Relaxed surfaces of BiK3O4 (P2/c)

Miller indices refer to the conventional cell with roughly a = 6.7 Å, b = 7.5 Å, c = 6.0 Å, beta = 108.0°. A slab's termination, or an adsorbate's site, needn't be the most stable one. Unless it was free, the lattice is the bulk crystal's, which may come from another functional.

A (10-1) slab (4 Bi, 12 K and 16 O atoms), relaxed in r2SCAN:
32
Lattice="7.303 0 0 0 7.4244 0 0 0 23.8844" pbc="T T F"
O 5.171 0.432 7.714
K 2.849 6.551 7.728
O 0.606 5.06 7.901
K 6.322 2.746 7.985
K 2.385 2.955 7.957
Bi 6.435 6.412 8.346
O 4.932 4.979 8.352
O 0.763 0.592 8.523
O 6.552 6.658 10.441
O 2.292 2.338 10.46
K 4.407 0.798 10.625
Bi 0.811 0.882 10.65
O 6.595 2.269 10.73
K 0.743 4.521 10.698
K 4.227 4.456 10.708
O 2.264 6.71 11.031
O 0.814 0.715 12.853
K 2.335 2.904 13.187
K 6.154 2.968 13.177
O 3.785 5.155 13.154
Bi 2.266 6.543 13.235
K 5.974 6.626 13.26
O 3.829 0.766 13.444
O 0.785 5.086 13.425
O 2.315 6.832 15.361
Bi 3.946 1.013 15.538
O 5.449 2.446 15.533
K 0.692 4.469 15.927
K 4.059 4.678 15.899
O 2.472 2.365 15.983
K 0.229 0.874 16.156
O 5.209 6.992 16.17

A (011) slab (6 Bi, 18 K and 24 O atoms), relaxed in r2SCAN:
48
Lattice="6.6196 0 0 1.9583 9.3128 0 0 0 28.2184" pbc="T T F"
K 3.217 4.808 7.759
K 6.871 9.03 7.882
O 7.839 6.409 8.123
O 4.084 2.309 8.462
K 1.709 1.574 8.818
O 5.087 7.365 8.887
O 6.88 3.722 9.226
Bi 6.333 5.803 9.349
O 6.178 0.828 10.052
O 4.532 4.782 10.078
K 2.782 7.528 10.062
Bi 5.163 2.649 10.161
O 7.218 6.342 11.1
K 2.024 4.128 11.195
K 6.037 8.729 11.252
O 3.472 1.952 11.428
O 5.868 3.037 12.188
K 0.897 1.021 12.416
K 5.125 5.641 12.585
O 4.067 8.101 13.036
Bi 4.197 2.355 13.489
O 3.136 4.113 13.492
K 1.76 7.069 13.459
O 4.871 0.293 13.664
O 2.494 1.364 14.555
O 6.187 6.857 14.727
Bi 5.126 8.614 14.729
K 0.943 3.9 14.76
O 5.256 2.868 15.182
K 4.198 5.328 15.633
K 6.467 0.636 15.802
O 3.455 7.932 16.031
O 5.85 9.017 16.79
K 3.286 2.24 16.967
K 7.298 6.842 17.023
O 2.105 4.628 17.118
O 4.791 6.187 18.141
Bi 4.16 8.321 18.057
O 1.187 0.829 18.166
K 6.541 3.441 18.156
Bi 2.99 5.167 18.87
O 2.443 7.247 18.993
O 4.236 3.605 19.331
K 5.656 0.082 19.4
O 5.239 8.661 19.756
O 1.483 4.56 20.096
K 2.452 1.939 20.336
K 6.106 6.162 20.46

A (010) slab (4 Bi, 12 K and 16 O atoms), relaxed in r2SCAN:
32
Lattice="5.9532 0 0 -2.1776 6.2512 0 0 0 28.7316" pbc="T T F"
K 1.488 0 7.808
K 3.376 3.126 8.044
O 5.159 1.335 8.363
O 1.594 4.916 8.363
Bi 4.465 0 9.744
K 0.4 3.126 9.805
O 2.541 1.134 9.938
O -1.742 5.117 9.938
O 5.539 1.101 11.336
O 1.213 5.15 11.336
Bi 1.488 0 11.525
K 3.376 3.126 11.504
O 2.143 1.353 12.948
O -1.344 4.898 12.948
K 4.465 0 13.529
K 0.4 3.126 13.504
K 1.488 0 15.202
K 3.376 3.126 15.228
O 5.119 1.353 15.783
O 1.633 4.898 15.783
Bi 4.465 0 17.206
K 0.4 3.126 17.228
O 2.563 1.101 17.396
O -1.764 5.15 17.396
O 5.517 1.134 18.793
O 1.235 5.117 18.793
K 3.376 3.126 18.926
Bi 1.488 0 18.988
O 2.182 1.335 20.369
O -1.383 4.916 20.369
K 0.4 3.126 20.688
K 4.465 0 20.923

A (021) slab (8 Bi, 24 K and 32 O atoms), relaxed in r2SCAN:
64
Lattice="6.6196 0 0 -2.703 13.4739 0 0 0 28.3224" pbc="T T F"
K -1.4 13.233 7.471
K 3.231 3.045 8.009
O 3.64 0.497 8.088
O 3.359 12.06 8.801
O 0.047 1.524 8.903
O 1.216 4.306 8.937
K 1.493 10.278 9.374
Bi 5.012 0.173 9.541
K 0.425 6.743 9.509
Bi -0.329 3.373 9.883
O 5.118 5.066 10.02
O 4.463 2.242 10.285
O 0.741 12.39 10.535
K 1.917 1.01 10.817
O -0.433 8.914 10.794
K -1.788 11.238 10.88
K 2.866 4.458 11.172
K 3.98 7.72 11.248
O 3.128 13.261 11.552
O 0.601 3.172 11.681
O 1.578 7.125 12.004
O 2.228 10.114 11.968
Bi 1.473 12.16 12.53
Bi 0.555 8.833 12.608
K -0.465 5.415 12.66
K 5.12 2.069 12.835
O 3.093 0.343 13.1
O -0.198 10.819 13.108
O -1.187 7.795 13.601
O 4.099 4.293 14.015
K 3.904 9.899 14.013
K 1.853 3.018 14.159
K -1.853 13.346 14.163
K 2.715 6.466 14.31
O 2.521 12.072 14.307
O 1.187 8.569 14.721
O -0.39 2.548 15.222
O 0.198 5.545 15.214
K 4.202 0.821 15.488
Bi -0.555 7.531 15.714
K 0.465 10.95 15.662
Bi 5.147 4.205 15.793
O -1.578 9.239 16.319
O 4.392 6.25 16.354
O -0.601 13.192 16.642
O 3.492 3.103 16.77
K 2.639 8.644 17.074
K 3.754 11.906 17.15
K 1.788 5.126 17.442
K 0.786 1.881 17.506
O 0.433 7.45 17.528
O -0.741 3.974 17.787
O 4.86 0.648 18.037
O 1.502 11.298 18.302
Bi 0.329 12.992 18.44
Bi 4.31 2.718 18.781
K -0.425 9.621 18.813
K 5.127 6.086 18.949
O 2.656 1.367 19.419
O -1.216 12.058 19.385
O 3.26 4.304 19.521
O 5.682 2.393 20.234
K 3.388 13.319 20.313
K 1.4 3.131 20.851
